Relaxed structures from a DFT study of an O vacancy in amorphous In-Ga-Zn oxide (In:Ga:Zn = 2:3:1)

They can include metastable forms and reference structures, such as a clean host or a free molecule. Learned potentials proposed many of the starting structures, and made any amorphous part.

A periodic cell (Ga36In24O101Zn12), relaxed in HSE06:
173
Lattice="13.0351 0 0 0 13.0351 0 0 0 13.0351" pbc="T T T"
Ga 1.791 1.111 0.128
O 4.311 7.378 0.131
O 11.273 6.909 0.17
Ga 5.564 3.378 0.341
O 3.601 0.959 0.436
O 6.864 4.649 0.494
Ga 0.088 6.182 0.519
Ga 3.62 5.69 0.559
O 5.117 10.178 0.647
O 8.465 0.073 0.897
O 8.482 10.315 0.887
O 12.528 4.326 0.976
In 6.765 11.565 1.003
O 8.079 7.59 1.227
O 12.066 9.716 1.223
In 0.85 10.803 1.206
O 11.742 12.455 1.263
Ga 12.018 1.232 1.411
O 1.951 5.619 1.354
Zn 9.775 6.634 1.37
O 0.753 1.719 1.532
O 9.619 4.739 1.478
Ga 4.464 8.693 1.547
In 9.939 11.663 1.784
O 5.507 2.651 2.036
In 6.576 6.214 1.976
O 5.88 0.002 2.115
Ga 4.406 1.161 2.086
Zn 7.337 1.338 2.108
In 1.224 3.691 2.072
O 4.625 5.487 2.076
O 12.917 6.875 2.433
O 2.897 8.655 2.509
O 11.014 2.147 2.623
O 5.875 8.156 2.61
In 11.16 4.244 2.765
In 8.247 9.076 2.844
O 2.902 2.813 2.937
In 11.664 8.491 2.852
In 1.821 7.015 3.122
O 7.236 10.918 3.111
O 1.297 11.271 3.143
O 9.869 7.434 3.225
O 10.152 10.136 3.244
Zn 4.414 4.029 3.266
O 8.185 2.391 3.415
O 9.415 12.871 3.471
O 3.75 0.315 3.569
O 0.008 4.121 3.686
O 7.335 5.494 3.714
Ga 9.759 1.577 3.86
Zn 5.259 12.065 3.909
In 2.582 9.988 4.223
Ga 2.655 1.546 4.308
O 12.499 9.417 4.431
O 4.568 10.34 4.367
Ga 8.086 11.998 4.351
Zn 7.174 3.664 4.472
O 2.385 5.568 4.529
Zn 5.672 8.759 4.5
O 0.951 0.961 4.591
O 10.214 4.757 4.644
Ga 0.59 12.203 4.623
In 8.833 6.379 4.726
O 5.273 3.715 4.904
O 7.693 8.624 4.876
Ga 10.963 10.598 4.969
O 11.846 12.224 5.031
O 6.665 12.908 5.031
Ga 0.726 4.946 5.121
O 1.964 8.201 5.142
O 10.35 1.893 5.571
O 9.108 11.078 5.578
O 5.2 7.345 5.774
O 1.844 11.324 5.758
O 12.94 6.384 5.928
O 2.855 2.263 5.979
Ga 9.889 3.605 6.096
In 3.23 6.827 6.138
In 12.923 8.503 6.242
Zn 0.731 1.957 6.271
Ga 4.223 3.46 6.324
O 8.059 3.732 6.256
Ga 8.014 9.792 6.299
Zn 11.133 0.307 6.561
O 0.499 3.861 6.568
O 11.356 9.893 6.635
O 8.219 6.73 6.701
O 6.463 10.707 6.744
Ga 6.238 12.6 6.807
O 4.418 12.814 6.945
Ga 6.378 7.002 7.133
Ga 3.014 11.596 7.13
O 3.387 4.915 7.154
Ga 12.098 5.727 7.447
O 12.71 0.923 7.461
O 10.802 4.404 7.516
O 11.185 7.303 7.62
O 7.187 0.795 7.765
O 5.06 2.675 7.753
In 7.114 3.042 7.936
Ga 9.44 7.484 7.869
O 8.862 9.285 7.873
O 3.612 9.986 7.857
O 10.021 12.516 7.991
O 0.769 8.778 8.078
Zn 10.426 10.637 8.106
O 5.983 5.605 8.234
O 3.364 7.249 8.213
Ga 5.423 10.081 8.223
In 1.713 4.15 8.251
O 6.246 8.444 8.357
In 3.748 1.226 8.455
O 9.173 2.321 8.611
O 2.437 12.588 8.563
Ga 8.756 0.542 8.686
O 1.876 2.175 8.739
O 0.284 5.52 8.845
Ga 2.463 8.746 8.915
Ga 4.235 5.751 8.985
Ga 0.324 1.215 9.124
O 5.903 11.556 9.186
In 10.665 3.425 9.354
In 12.392 9.467 9.49
O 8.829 7.034 9.551
Zn 7.67 8.818 9.616
O 3.021 4.55 9.85
O 7.135 3.78 9.871
O 12.348 2.474 10.001
O 1.724 10.138 10.091
Ga 2.062 11.923 10.218
In 7.136 5.811 10.32
O 0.466 12.86 10.328
Ga 0.579 6.458 10.432
O 8.062 0.385 10.474
O 4.044 1.732 10.538
O 12.132 7.584 10.492
O 1.981 7.673 10.497
O 5.05 6.182 10.628
Ga 6.982 11.84 10.591
Zn 10.086 10.477 10.691
O 8.091 10.358 10.781
O 10.992 4.611 10.95
O 4.33 9.369 10.881
Zn 7.277 2.294 11.008
In 10.379 6.6 11.126
Ga 3.124 3.259 11.156
O 6.849 7.928 11.326
Ga 4.989 7.801 11.445
O 3.471 12.188 11.377
O 10.386 12.136 11.609
Ga 1.522 9.045 11.722
O 12.741 10.126 11.686
O 10.147 8.806 11.814
Ga 4.674 0.597 11.911
In 12.575 3.463 11.916
O 0.587 5.328 11.858
O 8.612 5.784 11.882
O 1.601 2.544 11.996
In 12.342 12.353 11.985
O 5.948 12.165 12.101
O 8.803 2.721 12.189
Ga 4.054 10.626 12.195
In 9.511 0.825 12.293
O 5.994 1.899 12.384
In 8.208 8.813 12.543
O 11.586 1.572 12.644
O 3.989 4.114 12.651
Ga 11.902 8.693 12.669
O 0.605 7.909 12.899
Ga 8.652 4.334 13.013
O 2.429 10.013 13.007
O 1.091 12.476 12.999

A periodic cell (Ga36In24O101Zn12), relaxed in r2SCAN:
173
Lattice="13.0351 0 0 0 13.0351 0 0 0 13.0351" pbc="T T T"
Ga 1.705 1.03 0.025
Ga 8.654 4.34 0.103
O 11.338 6.8 0.206
Ga 5.563 3.345 0.297
O 5.549 9.933 0.3
O 3.533 0.871 0.363
O 6.832 4.647 0.499
Ga 3.609 5.624 0.457
Ga 0.133 6.113 0.591
O 8.427 0.082 0.968
O 12.549 4.27 1.017
O 8.569 10.297 0.967
In 6.798 11.529 1.032
Ga 4.309 8.761 1.19
O 1.977 5.552 1.34
In 0.259 11.043 1.269
O 8.096 7.581 1.358
Ga 12.041 1.244 1.464
O 0.799 1.662 1.522
Zn 9.86 6.693 1.457
O 11.818 9.532 1.461
O 9.608 4.79 1.591
O 11.791 12.486 1.733
In 9.927 11.685 1.855
Ga 4.311 1.102 2.029
O 5.484 2.569 1.981
O 4.577 5.426 2.01
In 6.482 6.283 1.974
Zn 7.243 1.342 2.108
In 1.256 3.631 2.096
O 5.808 12.973 2.117
O 2.839 8.721 2.343
O 12.932 6.762 2.516
O 5.625 8.168 2.465
O 10.993 2.173 2.651
In 11.212 4.269 2.802
O 2.953 2.733 2.911
In 8.39 9.112 2.924
In 1.909 7.013 3.022
Zn 4.453 3.976 3.201
O 7.282 10.919 3.154
O 1.031 11.161 3.184
O 9.931 7.504 3.291
In 11.852 8.489 3.299
O 8.126 2.389 3.407
O 3.648 0.218 3.521
O 10.217 10.22 3.463
O 9.415 12.876 3.609
O 7.268 5.54 3.719
O 0.048 4.011 3.753
Ga 9.722 1.622 3.869
In 2.63 10.062 4.015
Zn 5.23 12.123 3.976
Ga 2.647 1.505 4.306
Zn 5.636 8.741 4.346
Zn 7.164 3.7 4.447
O 4.587 10.376 4.372
Ga 8.012 12.049 4.42
O 0.909 0.98 4.55
O 2.372 5.597 4.529
O 10.244 4.816 4.664
In 8.82 6.392 4.701
Ga 0.543 12.231 4.661
O 5.261 3.663 4.859
O 7.659 8.629 4.896
O 2.064 8.258 5.004
Ga 0.69 5.028 5.106
Ga 10.712 10.827 5.135
O 6.606 12.93 5.123
O 11.817 12.284 5.159
O 10.334 1.999 5.576
O 5.245 7.352 5.708
O 1.842 11.285 5.681
O 8.952 11.148 5.767
O 12.882 6.452 5.941
In 0.048 8.615 5.866
O 2.81 2.267 5.966
Ga 9.873 3.703 6.132
In 3.266 6.873 6.098
Zn 0.672 2.076 6.156
O 8.037 3.832 6.221
Ga 4.193 3.471 6.274
Ga 7.881 9.742 6.391
Zn 11.117 0.497 6.589
O 0.455 3.949 6.583
O 11.419 9.898 6.583
O 8.297 6.755 6.714
O 6.361 10.657 6.839
Ga 6.225 12.55 6.936
O 4.405 12.83 6.859
Ga 3.06 11.55 7.026
O 3.373 4.932 7.108
Ga 6.411 6.965 7.073
O 12.735 1.044 7.411
O 10.765 4.575 7.546
Ga 12.139 5.827 7.504
O 4.999 2.725 7.742
O 7.114 0.866 7.82
O 0.917 8.677 7.811
In 7.026 3.235 7.92
Ga 9.449 7.501 7.928
O 8.922 9.327 7.921
O 3.612 9.987 7.879
O 6.004 5.461 8.033
O 11.251 7.419 7.961
Zn 10.338 10.817 7.988
O 10.033 12.691 7.994
In 1.711 4.19 8.233
O 3.452 7.249 8.188
O 6.349 8.393 8.322
In 3.723 1.213 8.384
Ga 5.384 9.999 8.447
O 2.418 12.561 8.428
O 9.141 2.462 8.517
Ga 8.723 0.687 8.658
O 1.896 2.231 8.797
O 0.316 5.586 8.899
Ga 4.287 5.67 8.868
Ga 2.499 8.72 8.898
Ga 0.332 1.289 9.082
In 12.395 8.96 9.089
O 5.948 11.641 9.153
In 10.649 3.495 9.353
O 8.861 7.018 9.609
Zn 7.693 8.783 9.673
O 11.335 10.595 9.707
O 3.018 4.584 9.834
O 7.13 3.794 9.925
O 12.257 2.411 10.022
O 1.654 10.071 10.098
Ga 2.125 11.84 10.067
O 0.588 12.893 10.204
O 8.184 0.411 10.508
O 4.045 1.717 10.473
In 7.216 5.79 10.459
O 5.123 6.139 10.475
Ga 0.694 6.421 10.539
O 2.078 7.663 10.525
O 4.648 9.387 10.456
Ga 7.041 11.914 10.564
O 12.251 7.601 10.655
O 8.022 10.35 10.847
Zn 7.309 2.297 11.04
O 11.038 4.64 10.965
Ga 3.082 3.217 11.075
Zn 9.947 10.451 11.065
In 10.418 6.616 11.209
O 3.519 12.126 11.223
Ga 4.981 7.763 11.269
O 6.865 7.848 11.333
In 12.371 11.984 11.469
Ga 4.634 0.586 11.847
Ga 1.623 9.026 11.848
O 1.566 2.495 11.926
In 12.558 3.424 11.947
O 0.662 5.257 11.914
Ga 4.414 10.616 11.894
O 8.665 5.793 12.003
O 10.121 8.72 11.972
O 5.921 12.15 12.045
O 10.441 12.018 12.116
O 12.976 10.1 12.207
O 8.786 2.741 12.265
In 9.577 0.859 12.402
O 5.989 1.844 12.359
O 3.981 4.041 12.579
In 8.084 8.774 12.672
O 11.542 1.643 12.752
O 3.03 9.735 12.821
Ga 11.949 8.595 12.864
O 0.905 12.448 12.885
O 4.308 7.27 12.965
O 0.711 7.843 13.021

A periodic cell (Ga36In24O101Zn12), relaxed in HSE06:
173
Lattice="13.0351 0 0 0 13.0351 0 0 0 13.0351" pbc="T T T"
Ga 1.693 1.036 0.029
Ga 8.651 4.33 0.117
O 11.329 6.805 0.207
Ga 5.559 3.357 0.297
O 5.501 9.975 0.342
O 3.522 0.86 0.357
O 6.838 4.647 0.516
Ga 3.612 5.629 0.464
Ga 0.129 6.115 0.587
O 8.442 0.085 0.966
O 12.546 4.283 1.022
O 8.574 10.315 0.951
In 6.798 11.525 1.027
Ga 4.294 8.76 1.196
O 1.981 5.556 1.341
In 0.225 11.072 1.282
O 8.103 7.599 1.377
Ga 12.026 1.255 1.464
O 0.781 1.678 1.516
Zn 9.86 6.689 1.473
O 11.86 9.519 1.47
O 9.62 4.788 1.591
O 11.738 12.496 1.698
In 9.879 11.719 1.904
Ga 4.329 1.075 2.002
O 5.469 2.555 1.965
O 4.599 5.405 1.993
In 6.485 6.286 1.984
Zn 7.248 1.344 2.114
In 1.237 3.645 2.095
O 5.825 12.964 2.117
O 2.832 8.711 2.354
O 12.947 6.786 2.497
O 5.606 8.144 2.456
O 10.994 2.169 2.678
In 11.202 4.254 2.806
O 2.919 2.765 2.914
In 8.418 9.12 2.93
In 1.903 7.014 3.021
O 7.329 10.925 3.137
Zn 4.446 3.959 3.191
O 1.033 11.173 3.18
O 9.947 7.514 3.305
In 11.873 8.486 3.297
O 8.12 2.394 3.419
O 3.655 0.246 3.505
O 10.229 10.232 3.452
O 9.398 12.891 3.642
O 0.037 4.053 3.74
O 7.29 5.551 3.715
Ga 9.711 1.633 3.888
In 2.619 10.057 4.012
Zn 5.213 12.136 3.989
Ga 2.643 1.523 4.285
Zn 5.634 8.742 4.329
O 4.576 10.376 4.322
Ga 8.008 12.036 4.442
Zn 7.166 3.716 4.468
O 2.36 5.627 4.532
O 0.924 0.973 4.572
O 10.226 4.814 4.662
In 8.828 6.403 4.696
Ga 0.556 12.229 4.67
O 5.259 3.691 4.854
O 7.66 8.639 4.881
O 2.07 8.268 5.017
Ga 0.693 5.03 5.11
Ga 10.725 10.811 5.132
O 6.6 12.904 5.139
O 11.832 12.263 5.17
O 10.323 2.001 5.588
O 5.238 7.369 5.712
O 1.866 11.291 5.675
O 8.963 11.123 5.761
O 2.837 2.266 5.947
O 12.876 6.446 5.946
In 0.05 8.6 5.856
Ga 9.869 3.704 6.131
In 3.271 6.876 6.094
Zn 0.725 2.062 6.202
O 8.038 3.814 6.249
Ga 4.204 3.478 6.272
Ga 7.88 9.732 6.39
Zn 11.127 0.496 6.59
O 0.485 3.95 6.579
O 11.419 9.875 6.574
O 8.283 6.762 6.696
O 6.366 10.65 6.839
O 4.413 12.824 6.883
Ga 3.063 11.553 7.035
Ga 6.229 12.542 6.958
O 3.373 4.935 7.097
Ga 6.4 6.969 7.074
O 12.732 1.051 7.429
O 10.787 4.54 7.542
Ga 12.139 5.809 7.5
O 5.011 2.713 7.726
O 7.13 0.86 7.819
O 0.889 8.687 7.809
In 7.029 3.216 7.936
O 11.219 7.383 7.944
Ga 9.421 7.487 7.931
O 8.917 9.311 7.912
O 3.61 9.993 7.896
O 5.983 5.467 8.018
Zn 10.337 10.811 7.974
O 10.021 12.684 7.978
In 1.728 4.209 8.232
O 3.43 7.249 8.178
O 6.348 8.395 8.325
In 3.722 1.226 8.376
Ga 5.385 9.999 8.447
O 2.429 12.572 8.427
O 9.138 2.456 8.58
Ga 8.729 0.68 8.671
O 1.892 2.239 8.748
O 0.316 5.575 8.894
Ga 4.292 5.689 8.871
Ga 2.471 8.719 8.886
Ga 0.346 1.289 9.092
In 12.342 8.904 9.052
O 5.972 11.629 9.146
In 10.681 3.475 9.343
O 8.848 7.006 9.615
Zn 7.681 8.773 9.691
O 11.338 10.552 9.678
O 3.043 4.573 9.823
O 7.11 3.801 9.925
O 12.273 2.405 10.036
O 1.69 10.08 10.103
Ga 2.151 11.842 10.06
O 0.613 12.892 10.207
O 8.175 0.403 10.507
O 4.019 1.706 10.465
In 7.223 5.783 10.472
O 5.149 6.17 10.463
Ga 0.67 6.418 10.54
O 2.037 7.667 10.5
O 4.688 9.393 10.489
O 12.216 7.57 10.622
Ga 7.043 11.905 10.572
O 8.03 10.346 10.846
Zn 7.315 2.297 11.041
O 11.032 4.624 10.952
Ga 3.091 3.22 11.082
Zn 9.955 10.458 11.053
In 10.418 6.592 11.223
O 3.528 12.123 11.233
Ga 5.013 7.773 11.294
O 6.892 7.846 11.378
In 12.4 11.948 11.434
Ga 4.631 0.586 11.841
Ga 1.616 9.026 11.83
O 1.57 2.499 11.928
O 0.643 5.251 11.91
Ga 4.398 10.611 11.913
In 12.552 3.428 11.952
O 8.67 5.771 12.003
O 10.138 8.724 11.971
O 10.469 12.071 12.005
O 5.931 12.16 12.048
O 12.974 10.095 12.204
O 5.959 1.869 12.336
O 8.759 2.721 12.303
In 9.589 0.86 12.402
O 3.986 4.058 12.571
In 8.132 8.771 12.683
O 11.511 1.698 12.778
O 3.014 9.717 12.816
Ga 11.952 8.595 12.869
O 0.87 12.462 12.9
O 4.303 7.273 12.966
O 0.693 7.826 12.973
